Relaxed structures: Fm-3m LiCl(100) on Fm-3m YN(100)

5 cells of LiCl(100) on 5 of YN(100), with [03-1] along [01-3]; the film is strained by −3.9% and −3.9% in the plane and +2.9% along its normal. The learned potential PET-MAD placed the film on the substrate, for up to three pairs of terminations. DFT then relaxed up to 6 Å on each side of the interface, with the rest of the substrate held and the rest of the film rigid, and the same atoms of each slab alone.

The interface (40 Cl, 40 Li, 50 N and 50 Y atoms), relaxed in r2SCAN+rVV10:
180
Lattice="3.4554 6.9108 0 -6.9108 3.4554 0 0 0 57.6" pbc="T T F"
Y -1.728 1.726 7.011
N -3.46 3.452 7.048
N -0.005 3.452 7.048
Y -5.183 5.181 7.011
Y -1.728 5.181 7.011
Y 1.728 5.181 7.011
N -3.46 6.907 7.048
N -0.005 6.907 7.048
N 3.451 6.907 7.048
Y -1.728 8.636 7.011
N -1.733 1.727 9.375
Y -6.907 3.456 9.392
Y -3.452 3.456 9.392
Y 0.003 3.456 9.392
N -5.188 5.182 9.375
N -1.733 5.182 9.375
N 1.723 5.182 9.375
Y -3.452 6.911 9.392
Y 0.003 6.911 9.392
N -1.733 8.638 9.375
N 0 0 11.845
Y -1.728 1.728 11.845
N -3.455 3.455 11.845
N 0 3.455 11.845
Y -5.183 5.183 11.845
Y -1.728 5.183 11.845
Y 1.728 5.183 11.845
N -3.455 6.911 11.845
N 0 6.911 11.845
Y -1.728 8.639 11.845
Y 0 0 14.288
N -1.728 1.728 14.288
Y -3.455 3.455 14.288
Y 0 3.455 14.288
N -5.183 5.183 14.288
N -1.728 5.183 14.288
N 1.728 5.183 14.288
Y -3.455 6.911 14.288
Y 0 6.911 14.288
N -1.728 8.639 14.288
N 0 0 16.732
Y -1.728 1.728 16.732
N -3.455 3.455 16.732
N 0 3.455 16.732
Y -5.183 5.183 16.732
Y -1.728 5.183 16.732
Y 1.728 5.183 16.732
N -3.455 6.911 16.732
N 0 6.911 16.732
Y -1.728 8.639 16.732
Y 0 0 19.175
N -1.728 1.728 19.175
Y -3.455 3.455 19.175
Y 0 3.455 19.175
N -5.183 5.183 19.175
N -1.728 5.183 19.175
N 1.728 5.183 19.175
Y -3.455 6.911 19.175
Y 0 6.911 19.175
N -1.728 8.639 19.175
N 0 0 21.618
Y -1.728 1.728 21.618
N -3.455 3.455 21.618
N 0 3.455 21.618
Y -5.183 5.183 21.618
Y -1.728 5.183 21.618
Y 1.728 5.183 21.618
N -3.455 6.911 21.618
N 0 6.911 21.618
Y -1.728 8.639 21.618
Y 0 0 24.062
N -1.728 1.728 24.062
Y -3.455 3.455 24.062
Y 0 3.455 24.062
N -5.183 5.183 24.062
N -1.728 5.183 24.062
N 1.728 5.183 24.062
Y -3.455 6.911 24.062
Y 0 6.911 24.062
N -1.728 8.639 24.062
N -0.008 0.007 26.523
Y -1.735 1.724 26.512
N -3.452 3.458 26.53
N -0.011 3.456 26.547
Y -5.183 5.178 26.51
Y -1.738 5.189 26.511
Y 1.732 5.189 26.508
N -3.46 6.909 26.519
N -0.003 6.91 26.524
Y -1.732 8.639 26.511
N -5.198 5.172 28.843
N 1.737 5.178 28.84
N -1.739 8.646 28.837
Y 0.004 0.008 28.909
N -1.763 1.727 28.887
Y -3.457 3.451 28.906
Y 0.001 3.457 28.875
N -1.735 5.216 28.881
Y -3.477 6.921 28.9
Y -0.01 6.898 28.892
Li -2.525 1.373 31.974
Li -1.905 6.074 31.979
Cl -0.172 0.962 32.117
Cl -2.303 3.721 32.139
Cl 0.461 5.847 32.114
Cl -4.332 6.537 32.098
Li -4.721 4.101 32.338
Cl -1.579 8.581 32.268
Li -4.012 8.906 32.316
Li 0.159 3.412 32.455
Li -1.584 8.558 34.686
Cl -2.621 1.344 34.843
Cl 0.133 3.409 34.832
Cl -4.729 4.112 34.837
Li 0.446 5.875 34.821
Cl -1.951 6.147 34.838
Li -4.327 6.518 34.845
Cl -4.04 8.931 34.828
Li -0.241 0.97 34.865
Li -2.318 3.747 34.863
Cl -0.24 0.992 37.44
Li -2.658 1.338 37.44
Li 0.106 3.411 37.44
Cl -2.313 3.756 37.44
Li -4.732 4.102 37.44
Cl 0.451 5.83 37.44
Li -1.967 6.175 37.44
Cl -4.386 6.521 37.44
Cl -1.622 8.594 37.44
Li -4.041 8.939 37.44
Li -0.24 0.992 40.056
Cl -2.658 1.338 40.056
Cl 0.106 3.411 40.056
Li -2.313 3.756 40.056
Cl -4.732 4.102 40.056
Li 0.451 5.83 40.056
Cl -1.967 6.175 40.056
Li -4.386 6.521 40.056
Li -1.622 8.594 40.056
Cl -4.041 8.939 40.056
Cl -0.24 0.992 42.672
Li -2.658 1.338 42.672
Li 0.106 3.411 42.672
Cl -2.313 3.756 42.672
Li -4.732 4.102 42.672
Cl 0.451 5.83 42.672
Li -1.967 6.175 42.672
Cl -4.386 6.521 42.672
Cl -1.622 8.594 42.672
Li -4.041 8.939 42.672
Li -0.24 0.992 45.288
Cl -2.658 1.338 45.288
Cl 0.106 3.411 45.288
Li -2.313 3.756 45.288
Cl -4.732 4.102 45.288
Li 0.451 5.83 45.288
Cl -1.967 6.175 45.288
Li -4.386 6.521 45.288
Li -1.622 8.594 45.288
Cl -4.041 8.939 45.288
Cl -0.239 0.99 47.871
Li -2.654 1.339 47.941
Li 0.11 3.412 47.941
Cl -2.312 3.754 47.871
Li -4.727 4.103 47.941
Cl 0.452 5.827 47.871
Li -1.963 6.176 47.941
Cl -4.385 6.518 47.871
Cl -1.621 8.592 47.871
Li -4.036 8.94 47.941
Li -0.238 0.992 50.33
Li -2.311 3.756 50.33
Li 0.453 5.83 50.33
Li -4.384 6.521 50.33
Li -1.62 8.594 50.33
Cl -2.657 1.335 50.526
Cl 0.107 3.408 50.526
Cl -4.73 4.099 50.526
Cl -1.966 6.172 50.526
Cl -4.039 8.937 50.526

The strained slab of Fm-3m LiCl(100) alone (40 Cl and 40 Li atoms), relaxed in r2SCAN+rVV10:
80
Lattice="3.4554 6.9108 0 -6.9108 3.4554 0 0 0 32" pbc="T T F"
Cl -0.318 1.012 6.829
Cl -2.39 3.776 6.834
Cl 0.375 5.848 6.835
Cl -4.463 6.539 6.825
Cl -1.697 8.613 6.836
Li 0.029 3.435 7.04
Li -4.811 4.12 7.036
Li -2.045 6.199 7.039
Li 0.723 8.268 7.044
Li -4.119 8.956 7.04
Li -0.312 1.013 9.402
Li -2.394 3.779 9.395
Li 0.374 5.852 9.405
Li -4.466 6.543 9.403
Li -1.698 8.61 9.421
Cl 0.026 3.429 9.495
Cl -4.809 4.125 9.496
Cl -2.048 6.196 9.498
Cl 0.72 8.268 9.499
Cl -4.121 8.96 9.496
Cl -0.319 1.014 12.089
Li 0.026 3.433 12.089
Cl -2.392 3.778 12.089
Li -4.811 4.124 12.089
Cl 0.372 5.851 12.089
Li -2.047 6.197 12.089
Cl -4.466 6.543 12.089
Li 0.718 8.27 12.089
Cl -1.701 8.616 12.089
Li -4.12 8.961 12.089
Li -0.319 1.014 14.705
Cl 0.026 3.433 14.705
Li -2.392 3.778 14.705
Cl -4.811 4.124 14.705
Li 0.372 5.851 14.705
Cl -2.047 6.197 14.705
Li -4.466 6.543 14.705
Cl 0.718 8.27 14.705
Li -1.701 8.616 14.705
Cl -4.12 8.961 14.705
Cl -0.319 1.014 17.321
Li 0.026 3.433 17.321
Cl -2.392 3.778 17.321
Li -4.811 4.124 17.321
Cl 0.372 5.851 17.321
Li -2.047 6.197 17.321
Cl -4.466 6.543 17.321
Li 0.718 8.27 17.321
Cl -1.701 8.616 17.321
Li -4.12 8.961 17.321
Li -0.319 1.014 19.937
Cl 0.026 3.433 19.937
Li -2.392 3.778 19.937
Cl -4.811 4.124 19.937
Li 0.372 5.851 19.937
Cl -2.047 6.197 19.937
Li -4.466 6.543 19.937
Cl 0.718 8.27 19.937
Li -1.701 8.616 19.937
Cl -4.12 8.961 19.937
Cl -0.318 1.012 22.52
Cl -2.392 3.776 22.52
Cl 0.373 5.849 22.52
Cl -4.465 6.54 22.52
Cl -1.701 8.614 22.52
Li 0.031 3.434 22.589
Li -4.807 4.125 22.589
Li -2.043 6.198 22.589
Li 0.722 8.271 22.589
Li -4.116 8.962 22.589
Li -0.317 1.014 24.979
Li -2.39 3.778 24.979
Li 0.374 5.851 24.979
Li -4.464 6.543 24.979
Li -1.699 8.616 24.979
Cl 0.028 3.43 25.175
Cl -4.81 4.121 25.175
Cl -2.045 6.194 25.175
Cl 0.719 8.268 25.175
Cl -4.119 8.959 25.175
